Relaxed structures: amorphous Ni55P23Si22

A learned potential made each cell by melting and quenching, and DFT then relaxed it at 0 K.

A cell of the glass, with its volume free (Ni53P22Si21), relaxed in r2SCAN:
96
Lattice="10.4945 0 0 0 10.4945 0 0 0 10.4945" pbc="T T T"
P 3.93 7.111 0.04
Ni 0.987 1.387 0.192
P 8.361 0.272 0.292
P 0.839 5.113 0.264
Ni 3.049 5.102 0.282
P 3.294 2.916 0.472
Ni 4.859 8.996 0.556
Ni 4.338 0.937 0.7
Si 0.039 7.684 0.938
P 6.365 1.956 1.04
Ni 7.918 6.375 1.11
Ni 2.229 8.273 1.141
P 2.347 10.45 1.127
P 6.881 8.305 1.21
Ni 9.151 1.972 1.368
Ni 7.353 3.893 1.446
Ni 10.261 10.051 1.358
Ni 9.791 4.584 1.769
Ni 3.919 6.527 2.144
Si 5.584 10.377 2.234
Si 6.014 5.592 2.274
Ni 1.389 6.039 2.275
Ni 7.863 9.959 2.269
Ni 2.677 1.916 2.378
Ni 5.099 3.224 2.441
Si 0.492 1.671 2.564
Si 3.082 4.324 2.59
P 9.518 6.556 2.73
Ni 7.072 1.724 3.114
Si 8.875 3.18 3.166
Ni 1.584 9.977 3.181
Ni 7.234 7.429 3.284
Si 2.493 7.81 3.451
Si 9.773 9.335 3.475
Ni 1.201 3.728 3.672
Si 4.972 7.582 3.875
Ni 4.724 1.16 3.966
Ni 7.16 4.59 3.973
Ni 4.675 4.973 4.152
Ni 6.213 9.594 4.258
Ni 9.622 4.893 4.423
P 8.112 0.348 4.487
P 2.628 0.979 4.485
P 5.799 3.022 4.608
Si 1.091 6.052 4.686
Ni 9.473 7.431 4.739
Ni 3.656 9.415 4.855
Ni 8.129 2.616 5.195
P 10.383 2.698 5.201
P 2.795 4.518 5.243
Si 0.733 9.808 5.31
Ni 3.38 6.853 5.447
P 7.45 8.066 5.401
Ni 6.192 6.368 5.49
P 5.218 0.266 5.94
Si 8.041 4.812 6.097
Ni 9.424 0.612 6.202
Ni 1.315 1.33 6.19
Ni 4.588 2.348 6.27
Ni 0.954 7.708 6.28
Ni 7.212 9.95 6.467
Ni 4.417 4.859 6.749
Ni 10.09 5.75 6.786
P 2.905 8.571 6.804
Si 9.321 8.72 6.808
Ni 2.476 3.335 7.087
Ni 3.451 0.142 7.24
P 0.318 3.687 7.183
P 5.043 6.873 7.227
Si 8.048 2.191 7.441
Ni 1.043 9.763 7.642
Ni 6.86 5.642 7.783
Ni 6.095 1.219 7.969
Si 5.688 3.49 8.125
P 1.099 6.543 8.214
Si 1.829 1.331 8.415
Ni 8.829 4.207 8.35
Si 2.802 5.055 8.424
P 8.455 7.221 8.374
P 6.449 9.432 8.447
Ni 10.126 1.999 8.485
Ni 8.316 0.131 8.646
Ni 4.191 8.368 8.633
Ni 3.893 2.061 8.907
Ni 4.836 5.717 9.12
P 4.606 10.479 9.232
Si 1.869 8.346 9.322
Ni 1.692 3.368 9.5
Si 10.435 10.258 9.487
Ni 9.903 6.286 9.632
Ni 6.625 7.549 9.599
Ni 7.663 2.46 9.802
Si 7.203 4.976 9.919
Ni 8.834 8.597 10.224
Si 9.873 3.376 10.279
Ni 5.347 3.549 10.392

A cell of the glass, with its volume free (Ni57P24Si23), relaxed in r2SCAN:
104
Lattice="10.8084 0 0 0 10.8084 0 0 0 10.8084" pbc="T T T"
Ni 4.017 4.076 0.132
Si 7.83 8.043 0.213
Ni 4.011 8.887 0.185
Si 6.287 4.61 0.317
Ni 3.948 0.55 0.633
Ni 6.56 1.084 0.6
Ni 10.306 4.731 0.787
Si 1.376 0.602 1
Ni 6.229 9.28 1.184
Ni 9.815 0.943 1.293
Si 8.488 3.244 1.279
P 5.067 2.565 1.383
P 9.155 6.497 1.413
Si 4.777 7.235 1.547
Si 2.099 8.896 1.481
Ni 2.103 4.956 1.614
Ni 2.828 2.425 1.702
Si 0.356 2.803 1.744
Ni 6.949 6.29 1.703
P 10.068 9.668 1.958
Si 7.859 10.709 2.071
P 1.392 6.849 2.45
Ni 8.25 8.407 2.532
Ni 6.482 3.797 2.669
Ni 4.119 9.146 2.8
Si 3.326 0.491 2.938
Ni 8.142 1.949 3.028
Ni 3.457 6.404 3.139
Ni 1.147 10.283 3.098
Si 3.523 4.092 3.241
Ni 9.764 3.897 3.423
Si 8.014 5.33 3.427
Ni 10.239 6.5 3.389
Si 5.554 5.808 3.517
P 6.262 9.138 3.494
Ni 10.474 1.506 3.746
Ni 1.445 3.277 3.667
Ni 9.854 9.303 4.132
Si 6.114 1.998 4.157
Ni 7.456 10.805 4.385
Ni 5.049 0.061 4.537
Ni 3.558 2.15 4.587
P 1.601 1.155 4.654
Ni 1.717 6.866 4.735
Ni 6.91 7.275 4.658
P 3.741 7.947 4.67
P 0.43 4.977 4.764
Ni 5.109 4.023 4.89
P 0.951 8.839 4.934
Ni 2.843 9.934 5.031
Ni 7.56 3.537 5.055
P 9.455 0.303 5.257
Ni 8.92 5.741 5.38
P 8.859 7.884 5.356
Si 9.596 2.725 5.475
Ni 2.592 4.587 5.466
Si 6.777 5.375 6.137
Ni 5.45 1.766 6.412
Si 5.297 7.438 6.379
Ni 7.945 1.401 6.477
Si 6.518 10.438 6.482
P 3.8 3.173 6.628
Ni 2.398 0.955 6.702
Si 2.869 6.448 6.718
Ni 10.111 9.242 6.659
P 4.213 10.546 6.705
P 10.228 4.766 6.916
Ni 1.628 8.409 6.948
Ni 7.49 8.507 6.975
Ni 4.741 5.285 7.104
Ni 10.493 0.827 7.168
Si 6.971 3.095 7.603
P 1.514 4.758 7.586
Ni 9.397 2.971 7.789
Ni 8.915 6.319 7.855
P 1.324 10.383 8.016
Si 8.607 10.547 8.046
P 10.653 7.579 8.061
Ni 5.198 9.043 8.066
Ni 2.331 2.862 8.239
Ni 6.612 0.846 8.643
Ni 4.87 3.188 8.614
Ni 6.785 5.179 8.646
Ni 1.715 6.686 8.708
Ni 3.936 0.483 8.84
P 0.393 2.165 8.775
P 7.144 7.437 8.779
P 3.213 8.3 9.043
Ni 9.047 8.624 9.173
P 4.613 5.355 9.259
Si 9.025 4.659 9.459
Ni 10.495 0.148 9.641
Ni 7.453 3.105 9.912
P 3.362 2.215 10.055
Ni 10.257 6.694 10.138
Ni 1.939 9.915 10.12
Si 8.396 0.976 10.171
P 5.518 10.42 10.172
Ni 9.856 2.683 10.329
Ni 5.818 6.903 10.385
Ni 1.465 3.287 10.537
P 1.355 5.512 10.486
Ni 3.352 6.515 10.576
Si 10.78 8.876 10.71

A cell of the glass, with its volume free (Ni53P22Si21), relaxed in r2SCAN:
96
Lattice="10.5387 0 0 0 10.5387 0 0 0 10.5387" pbc="T T T"
Ni 1.762 8.052 0.038
Ni 4.504 3.093 0.162
Ni 2.22 0.398 0.344
Ni 5.859 7.021 0.328
P 4.575 0.793 0.442
Ni 9.127 2.282 0.353
Ni 6.251 9.857 0.649
Ni 8.873 10.278 0.56
P 0.454 9.677 0.725
Ni 3.695 5.534 0.848
P 8.583 4.355 0.904
Si 1.394 5.785 0.863
Si 5.936 4.725 1.09
Si 7.925 8.126 1.19
Ni 0.437 3.766 1.298
Si 2.641 3.507 1.516
Si 4.677 8.428 1.685
Ni 7.516 6.067 2.046
Ni 3.841 1.673 2.241
P 8.882 1.045 2.341
P 0.841 7.948 2.316
P 1.82 0.621 2.498
Ni 9.121 3.159 2.735
Ni 7.651 9.709 2.743
Ni 4.348 4.091 2.807
Ni 5.167 6.455 2.814
Ni 10.406 9.997 2.825
Si 5.553 0.032 2.855
Ni 9.258 7.604 3.043
Ni 0.701 5.882 3.072
Si 0.819 2.56 3.216
Ni 6.811 4.063 3.293
Si 3.003 5.875 3.329
P 5.438 2.332 3.546
Si 8.942 5.24 3.599
Si 6.843 7.72 3.633
Ni 7.353 1.424 3.89
Ni 4.523 8.81 3.889
Ni 2.064 7.878 4.142
P 2.669 9.967 4.16
Ni 9.807 1.408 4.512
Si 8.926 9.74 4.53
Si 5.537 5.137 4.792
Si 3.584 3.453 4.91
P 1.232 4.755 4.918
Ni 6.534 9.807 5.003
Ni 4.097 6.768 5.266
Ni 0.66 9.893 5.328
Ni 1.56 2.611 5.35
Ni 9.924 6.17 5.437
Ni 9.882 3.697 5.527
P 7.746 7.028 5.617
P 8.177 2.368 5.73
Ni 5.995 2.782 5.658
Ni 7.684 4.759 5.657
P 0.838 7.762 6.03
P 2.403 0.556 6.102
Ni 9.349 8.402 6.243
P 5.019 8.68 6.223
Ni 8.656 0.238 6.495
Ni 2.056 6.009 6.473
Si 5.746 0.69 6.604
Si 0.168 1.36 6.69
Ni 2.802 8.42 6.714
Ni 3.785 2.089 6.757
Ni 4.377 4.483 6.798
Ni 6.007 6.247 6.886
Ni 7.035 8.468 7.22
P 9.304 4.904 7.331
Ni 3.922 10.303 7.642
Ni 7.315 1.916 7.702
Si 6.598 4.091 7.672
Si 3.823 6.542 7.675
Ni 0.345 3.312 8.007
Ni 0.627 8.422 8.143
Ni 9.101 6.972 8.181
P 9.16 9.418 8.208
Ni 1.777 1.267 8.424
P 1.38 5.209 8.392
P 3.856 3.235 8.635
Ni 9.706 1.005 8.771
Si 8.821 3.161 8.795
Si 5.855 9.678 8.803
Si 6.987 6.645 8.887
P 2.227 9.674 8.887
Ni 5.333 1.423 8.981
Ni 5.268 5.138 9.214
P 0.234 6.696 9.572
Ni 7.702 8.652 9.579
Si 7.463 1.024 9.865
Ni 2.126 3.79 9.871
P 3.799 7.103 9.882
Ni 6.944 3.355 9.971
Ni 4.038 9.292 10.149
P 0.744 2.066 10.211
Ni 8.701 6.37 10.468

A cell of the glass, with its volume free (Ni57P24Si23), relaxed in r2SCAN:
104
Lattice="10.8648 0 0 0 10.8648 0 0 0 10.8648" pbc="T T T"
P 4.791 4.221 0.109
Ni 10.815 0.026 0.31
Ni 8.128 8.006 0.331
Si 0.953 8.823 0.36
P 1.182 4.28 0.537
Ni 2.439 10.521 0.607
P 8.619 4.049 0.655
P 10.118 7.162 0.687
Ni 2.96 7.876 0.928
P 6.475 6.739 1.12
Si 4.56 9.811 1.241
Ni 5.057 2.444 1.273
Ni 7.668 2.319 1.363
Si 9.141 0.688 1.602
P 3.153 1.458 1.643
Ni 6.412 4.607 1.647
P 2.125 5.949 1.936
P 7.67 9.55 1.915
Ni 6.254 0.396 2.05
Ni 0.745 7.579 2.275
P 4.679 7.589 2.323
Si 0.887 0.235 2.357
P 0.596 3.631 2.57
Ni 9.313 3.621 2.795
Ni 7.87 7.549 2.917
Ni 3.055 10.182 3
Ni 9.597 9.873 3.143
Si 6.429 2.714 3.204
P 7.918 5.297 3.226
Ni 1.886 2.096 3.269
Ni 5.793 9.247 3.291
Ni 4.569 3.982 3.39
Ni 4.3 1.441 3.529
Ni 8.31 1.371 3.645
P 10.058 7.775 3.713
Ni 2.12 4.71 3.816
Si 3.997 6.057 3.953
Si 1.61 8.735 4.057
Si 6.135 0.418 4.38
Ni 1.259 0.049 4.612
P 9.931 2.661 4.646
Ni 3.91 8.339 4.663
P 3.283 2.927 4.819
Ni 7.881 3.65 4.924
P 6.358 8.02 5.016
P 9.063 10.676 5.049
Si 5.802 4.656 5.217
Ni 7.554 6.231 5.212
Si 3.615 10.644 5.178
Ni 5.491 2.494 5.402
Ni 1.191 2.847 5.545
Ni 10.545 9.177 5.528
P 0.772 5.21 5.578
Si 9.821 6.643 5.698
Ni 5.052 6.541 5.994
Ni 7.498 0.928 6.09
Ni 10.351 1.091 6.134
Si 2.809 6.897 6.051
Ni 5.588 9.774 6.071
Ni 2.1 9.116 6.294
Ni 9.912 3.606 6.595
Si 1.695 0.65 6.757
P 8.159 4.837 6.802
Ni 3.406 2.167 6.857
Si 7.91 9.786 7.016
Ni 0.835 6.98 7.104
Si 5.487 1.19 7.313
Ni 4.739 4.211 7.337
Ni 6.78 7.853 7.307
Ni 6.973 2.994 7.411
Ni 9.354 8.112 7.387
Ni 3.735 10.664 7.624
Ni 1.053 4.453 7.676
Ni 4.095 8.169 7.657
P 0.425 9.068 7.739
Si 8.991 1.888 7.938
Ni 0.506 2.051 8.135
Ni 9.65 5.731 8.166
Ni 2.998 5.912 8.183
Si 5.395 6.197 8.201
Ni 9.749 10.589 8.224
P 2.912 3.663 8.466
Si 5.767 9.663 8.505
Ni 7.33 0.525 8.677
Ni 1.437 10.66 8.924
P 8.227 7.246 9.02
Si 10.109 3.656 9.057
P 6.123 4.197 9.144
Ni 1.888 8.147 9.217
Si 0.889 6.127 9.273
Si 3.408 0.796 9.621
Ni 7.856 2.892 9.744
Ni 10.172 8.546 9.738
P 3.893 7.193 9.827
Ni 6.105 7.589 9.833
Ni 4.03 9.412 9.934
P 1.058 1.609 10.177
Si 8.738 10.252 10.245
Ni 7.557 5.556 10.313
Ni 2.95 2.834 10.598
Ni 10.238 5.183 10.633
Si 6.436 1.334 10.673
Ni 2.957 5.416 10.739
Ni 6.498 9.967 10.722

A cell of the glass, with its volume free (Ni53P22Si21), relaxed in r2SCAN:
96
Lattice="10.5303 0 0 0 10.5303 0 0 0 10.5303" pbc="T T T"
Si 7.302 4.725 0.035
Ni 1.148 5.635 0.192
Si 5.566 2.377 0.262
Ni 9.574 0.52 0.36
P 9.503 6.382 0.37
Ni 2.74 9.329 0.434
Ni 3.361 6.64 0.466
Ni 1.436 1.357 0.612
P 7.319 1.227 1.082
Ni 2.8 3.961 1.224
Si 9.249 2.659 1.263
Si 7.812 9.32 1.341
Si 0.629 9.699 1.367
Ni 7.583 6.966 1.45
Ni 3.793 1.496 1.564
Si 5.29 6.846 1.635
P 4.465 9.932 1.841
Ni 0.159 7.429 1.87
Ni 0.434 3.922 1.975
P 4.832 3.352 2.158
Si 1.997 6.038 2.349
P 7.405 4.828 2.357
Ni 3.529 8.036 2.554
Ni 10.454 1.202 2.673
Ni 6.065 8.642 2.726
Si 1.959 2.285 2.759
Ni 4.125 5.321 2.786
Ni 2.348 10.43 2.812
P 8.865 10.114 3.137
Ni 7.901 1.53 3.294
Ni 8.872 3.681 3.366
Ni 6.3 6.245 3.645
Ni 0.27 9.299 3.722
Ni 6.166 3.696 3.886
Ni 3.927 2.37 4.037
Ni 2.008 4.299 3.965
P 10.43 4.959 4.023
P 10.092 7.169 3.975
Ni 4.707 10.479 3.951
P 2.348 8.734 4.25
Si 7.858 7.639 4.336
Ni 2.98 6.611 4.528
Ni 7.164 9.942 4.458
Si 4.871 8.232 4.654
Si 9.672 1.893 4.812
Si 6.194 1.535 4.915
Ni 1.415 1.561 4.927
Si 4.097 4.605 4.966
Si 7.308 5.07 5.417
P 3.444 0.732 5.593
Ni 7.909 2.883 5.663
Ni 0.936 7.714 5.663
P 0.029 10.406 5.668
Ni 5.194 6.433 5.907
Ni 10.43 3.894 5.965
Si 1.716 5.463 6.096
Ni 3.09 9.168 6.234
Ni 5.44 9.999 6.247
Ni 3.014 2.962 6.283
P 7.418 8.991 6.331
Ni 5.643 3.879 6.423
Ni 8.529 0.413 6.458
Ni 7.767 6.876 6.608
P 1.031 2.337 7.06
Si 9.953 7.315 7.222
Ni 6.439 1.671 7.329
Ni 3.64 5.16 7.374
Ni 1.258 0.111 7.623
Ni 8.005 4.451 7.593
Si 3.772 7.401 7.582
P 8.534 2.282 7.722
P 1.558 8.43 7.747
Ni 3.882 0.717 7.791
P 4.475 2.772 7.842
P 10.008 5.209 7.841
Si 6.128 5.76 7.844
Ni 6.065 8.109 7.984
Ni 8.572 8.82 8.133
Ni 1.424 4.192 8.212
P 5.873 10.37 8.364
P 9.852 10.35 8.824
Ni 10.408 1.978 8.954
Ni 5.542 4.046 9.201
P 2.549 0.418 9.505
Si 3.319 4.914 9.591
P 4.361 8.136 9.67
Ni 3.49 2.495 9.763
Si 7.539 7.852 9.831
Ni 7.934 2.581 9.875
Ni 9.583 4.451 9.93
Ni 7.439 10.313 9.873
Ni 5.828 6.461 10.029
Si 1.376 7.796 10.068
Ni 4.724 10.457 10.2
P 1.168 3.394 10.313
Ni 9.698 8.552 10.36

A cell of the glass, with its volume free (Ni57P24Si23), relaxed in r2SCAN:
104
Lattice="10.7827 0 0 0 10.7827 0 0 0 10.7827" pbc="T T T"
Si 7.098 2.672 0.13
Ni 0.806 1.496 0.231
Ni 9.473 3.031 0.193
Ni 10.085 10.263 0.287
P 4.544 10.586 0.424
Ni 10.306 5.462 0.506
Ni 8.313 7.102 0.686
Si 7.661 10.663 0.763
Si 0.929 3.739 0.902
Ni 6.16 4.666 0.972
Ni 3.019 7.403 1.096
Ni 2.881 2.548 1.167
P 6.745 8.563 1.18
Ni 3.489 4.881 1.273
Si 5.084 6.615 1.263
Ni 1.26 9.135 1.281
Si 8.384 4.907 1.446
Ni 5.959 1.273 1.528
Si 0.792 6.91 1.711
Ni 9.175 1.243 1.833
P 4.831 3.236 2.068
P 0.298 0.189 2.202
Ni 7.473 3.029 2.36
Ni 3.913 0.339 2.505
P 3.067 9.115 2.548
Ni 6.934 6.514 2.647
Ni 9.959 3.701 2.665
Ni 1.15 2.17 2.819
Si 8.602 8.223 2.848
Ni 5.23 8.426 2.8
Ni 9.622 6.247 2.932
P 2.762 5.976 3.014
Si 7.526 0.938 3.335
Si 0.804 8.913 3.467
Ni 3.146 3.715 3.604
Ni 9.272 10.268 3.586
P 5.682 10.515 3.614
Ni 5.828 4.561 3.66
Si 0.924 4.365 3.943
Ni 5.11 2.074 3.98
Si 8.112 4.743 3.973
P 2.851 1.385 4.093
Si 9.856 1.795 4.063
Ni 1.023 6.652 4.189
P 5.605 6.88 4.404
Ni 3.454 7.668 4.357
Ni 0.711 0.258 4.469
Ni 7.502 2.686 4.862
Ni 7.762 7.105 4.897
Ni 9.998 8.21 4.879
P 8.133 9.315 5.222
Ni 1.424 2.601 5.344
Ni 9.81 3.687 5.262
Ni 5.824 9.106 5.341
Si 9.898 6.03 5.366
Si 5.602 3.814 5.735
Ni 1.546 8.867 5.656
Si 5.979 0.834 5.75
Si 3.132 4.16 5.932
Ni 2.609 0.375 6.033
Ni 4.521 5.995 6.076
Si 2.331 6.8 6.142
Ni 1.015 4.947 6.222
P 3.701 9.189 6.203
Ni 4.248 2.11 6.505
P 0.522 10.699 6.622
P 8.055 1.796 6.718
P 7.902 6.011 6.837
Ni 7.453 10.353 7.041
Si 0.031 2.875 7.272
Ni 7.301 3.9 7.281
Ni 6.957 7.911 7.337
Si 0.157 8.305 7.332
Ni 9.705 5.018 7.484
Ni 4.825 10.703 7.564
Ni 9.71 0.868 7.656
Ni 2.232 3.141 7.747
Ni 4.668 4.148 7.891
Ni 2.799 5.808 8.049
Ni 4.501 8.079 7.981
P 8.84 8.764 8.032
Ni 2.057 9.807 8.036
P 2.95 1.121 8.111
Si 5.848 6.051 8.077
Si 5.742 2.272 8.33
P 0.614 6.141 8.409
Ni 7.977 2.149 8.939
P 6.12 9.439 8.872
Ni 0.433 4.02 9.321
Si 8.703 4.314 9.305
Ni 8.253 10.389 9.402
P 3.048 7.61 9.557
Ni 0.791 8.13 9.647
P 9.862 1.246 9.749
Si 2.938 4.04 9.734
Ni 6.091 0.688 9.862
Ni 4.562 5.818 9.947
P 7.135 5.76 10.074
P 9.397 8.391 10.126
P 1.436 10.219 10.134
P 3.096 1.15 10.362
Ni 1.759 5.885 10.379
Ni 4.779 2.878 10.456
Ni 4.926 8.458 10.565
